Relaxed structures from a DFT study of NH3 adsorbed on Rh(111) precovered with 7.0 Cl per nm²

They can include metastable forms and reference structures, such as a clean host or a free molecule. Learned potentials proposed many of the starting structures, and made any amorphous part.

A slab (Cl7H3NRh64), relaxed in rev-vdW-DF2 with the first 32 atoms held:
75
Lattice="10.7803 0 0 -5.3901 9.336 0 0 0 22.5" pbc="T T F"
Rh 0 1.556 6
Rh 2.695 1.556 6
Rh 5.39 1.556 6
Rh 8.085 1.556 6
Rh -1.347 3.89 6
Rh 1.347 3.89 6
Rh 4.043 3.89 6
Rh 6.738 3.89 6
Rh -2.695 6.224 6
Rh 0 6.224 6
Rh 2.695 6.224 6
Rh 5.39 6.224 6
Rh -4.043 8.558 6
Rh -1.348 8.558 6
Rh 1.348 8.558 6
Rh 4.043 8.558 6
Rh 1.347 0.778 8.2
Rh 4.043 0.778 8.2
Rh 6.738 0.778 8.2
Rh 9.433 0.778 8.2
Rh 0 3.112 8.2
Rh 2.695 3.112 8.2
Rh 5.39 3.112 8.2
Rh 8.085 3.112 8.2
Rh -1.347 5.446 8.2
Rh 1.347 5.446 8.2
Rh 4.043 5.446 8.2
Rh 6.738 5.446 8.2
Rh -2.695 7.78 8.2
Rh 0 7.78 8.2
Rh 2.695 7.78 8.2
Rh 5.39 7.78 8.2
Rh 8.08 4.67 10.347
Rh 0.007 0.018 10.372
Rh 2.688 0.003 10.415
Rh 5.367 0.004 10.371
Rh 1.35 2.338 10.417
Rh 4.042 2.331 10.413
Rh 6.726 2.34 10.363
Rh 9.425 2.335 10.39
Rh -0.001 4.658 10.362
Rh 2.7 4.654 10.373
Rh 5.388 4.676 10.389
Rh -4.036 7.009 10.362
Rh -1.347 7 10.389
Rh 1.34 7.013 10.369
Rh 4.033 6.995 10.369
Rh 2.703 9.334 10.365
Rh 5.368 1.56 12.538
Rh 8.097 1.555 12.52
Rh -1.365 3.888 12.545
Rh 1.348 3.876 12.538
Rh 6.732 3.907 12.541
Rh -2.686 6.218 12.539
Rh -0.007 6.241 12.52
Rh 2.696 6.238 12.531
Rh 5.376 6.212 12.524
Rh -4.033 8.574 12.538
Rh 1.352 8.552 12.527
Rh 4.031 8.558 12.526
Rh -0.024 1.581 12.579
Rh 2.691 1.56 12.623
Rh 4.07 3.894 12.574
Rh -1.362 8.534 12.578
Cl 6.737 0.788 14.389
Cl 8.084 4.665 14.432
Cl 1.329 5.458 14.391
Cl 5.378 7.778 14.39
N 2.685 1.567 14.726
Cl -0.464 1.869 14.844
Cl 4.516 4.152 14.842
Cl -1.407 8.016 14.843
H 3.068 0.672 15.069
H 1.717 1.683 15.066
H 3.268 2.348 15.067

A slab (Cl7H3NRh64), relaxed in rev-vdW-DF2 with the first 32 atoms held:
75
Lattice="10.7803 0 0 -5.3901 9.336 0 0 0 22.5" pbc="T T F"
Rh 0 1.556 6
Rh 2.695 1.556 6
Rh 5.39 1.556 6
Rh 8.085 1.556 6
Rh -1.347 3.89 6
Rh 1.347 3.89 6
Rh 4.043 3.89 6
Rh 6.738 3.89 6
Rh -2.695 6.224 6
Rh 0 6.224 6
Rh 2.695 6.224 6
Rh 5.39 6.224 6
Rh -4.043 8.558 6
Rh -1.348 8.558 6
Rh 1.348 8.558 6
Rh 4.043 8.558 6
Rh 1.347 0.778 8.2
Rh 4.043 0.778 8.2
Rh 6.738 0.778 8.2
Rh 9.433 0.778 8.2
Rh 0 3.112 8.2
Rh 2.695 3.112 8.2
Rh 5.39 3.112 8.2
Rh 8.085 3.112 8.2
Rh -1.347 5.446 8.2
Rh 1.347 5.446 8.2
Rh 4.043 5.446 8.2
Rh 6.738 5.446 8.2
Rh -2.695 7.78 8.2
Rh 0 7.78 8.2
Rh 2.695 7.78 8.2
Rh 5.39 7.78 8.2
Rh 0.007 0.015 10.366
Rh 2.689 -0.001 10.416
Rh 5.365 0.005 10.374
Rh 1.356 2.344 10.397
Rh 4.043 2.332 10.421
Rh 6.722 2.344 10.374
Rh 9.419 2.33 10.367
Rh -2.688 4.665 10.37
Rh -0.002 4.667 10.358
Rh 2.698 4.658 10.37
Rh 5.388 4.677 10.392
Rh -4.033 7.003 10.362
Rh -1.349 6.998 10.4
Rh 1.338 7.019 10.369
Rh 4.037 6.991 10.369
Rh 2.698 9.331 10.363
Rh -0.02 1.558 12.538
Rh 5.365 1.568 12.548
Rh 8.086 1.55 12.512
Rh -1.345 3.857 12.546
Rh 1.367 3.886 12.521
Rh -0.015 6.24 12.529
Rh 2.698 6.242 12.527
Rh 5.368 6.216 12.523
Rh -4.041 8.575 12.536
Rh 1.348 8.553 12.527
Rh 4.029 8.557 12.522
Rh 2.683 1.552 12.623
Rh 4.062 3.891 12.592
Rh 6.751 3.903 12.552
Rh -2.671 6.198 12.551
Rh -1.368 8.53 12.585
Cl 6.748 0.788 14.396
Cl 1.329 5.525 14.386
Cl 5.345 7.867 14.41
Cl 7.546 4.993 14.53
Cl -0.655 2.548 14.594
N 2.534 1.533 14.726
Cl 4.309 4.099 14.891
Cl -1.382 8.079 14.864
H 1.565 1.664 15.036
H 2.901 0.635 15.08
H 3.11 2.313 15.089

A slab (Cl7H3NRh64), relaxed in rev-vdW-DF2 with the first 32 atoms held:
75
Lattice="10.7803 0 0 -5.3901 9.336 0 0 0 22.5" pbc="T T F"
Rh 0 1.556 6
Rh 2.695 1.556 6
Rh 5.39 1.556 6
Rh 8.085 1.556 6
Rh -1.347 3.89 6
Rh 1.347 3.89 6
Rh 4.043 3.89 6
Rh 6.738 3.89 6
Rh -2.695 6.224 6
Rh 0 6.224 6
Rh 2.695 6.224 6
Rh 5.39 6.224 6
Rh -4.043 8.558 6
Rh -1.348 8.558 6
Rh 1.348 8.558 6
Rh 4.043 8.558 6
Rh 1.347 0.778 8.2
Rh 4.043 0.778 8.2
Rh 6.738 0.778 8.2
Rh 9.433 0.778 8.2
Rh 0 3.112 8.2
Rh 2.695 3.112 8.2
Rh 5.39 3.112 8.2
Rh 8.085 3.112 8.2
Rh -1.347 5.446 8.2
Rh 1.347 5.446 8.2
Rh 4.043 5.446 8.2
Rh 6.738 5.446 8.2
Rh -2.695 7.78 8.2
Rh 0 7.78 8.2
Rh 2.695 7.78 8.2
Rh 5.39 7.78 8.2
Rh -0.006 0.01 10.378
Rh 8.1 0.003 10.4
Rh 1.359 2.334 10.366
Rh 4.04 2.345 10.362
Rh 6.722 2.329 10.374
Rh 9.43 2.336 10.359
Rh -2.697 4.671 10.357
Rh 0.002 4.67 10.385
Rh 2.692 4.671 10.417
Rh 5.393 4.681 10.4
Rh -1.345 7.02 10.368
Rh 1.345 7.003 10.411
Rh 4.027 6.996 10.383
Rh 6.739 6.998 10.375
Rh -2.707 9.332 10.367
Rh 0.008 9.334 10.363
Rh 8.091 1.538 12.545
Rh 2.688 1.562 12.513
Rh 5.389 1.56 12.519
Rh -1.345 3.896 12.495
Rh 6.723 3.913 12.539
Rh 5.401 6.209 12.545
Rh -4.037 8.566 12.528
Rh -1.353 8.556 12.515
Rh 4.034 8.58 12.545
Rh 0.025 1.565 12.559
Rh 1.352 3.872 12.552
Rh 4.069 3.904 12.578
Rh -2.678 6.246 12.556
Rh -0.015 6.244 12.559
Rh 2.652 6.205 12.613
Rh 1.373 8.573 12.569
Cl 3.956 0.738 14.389
Cl 8.088 3.139 14.387
Cl 5.436 7.819 14.419
Cl 0.753 2.723 14.567
Cl -1.315 6.323 14.563
N 2.469 6.118 14.713
Cl 4.671 3.966 14.833
Cl 1.733 9.117 14.813
H 1.611 5.628 14.987
H 3.274 5.591 15.09
H 2.423 7.079 15.09
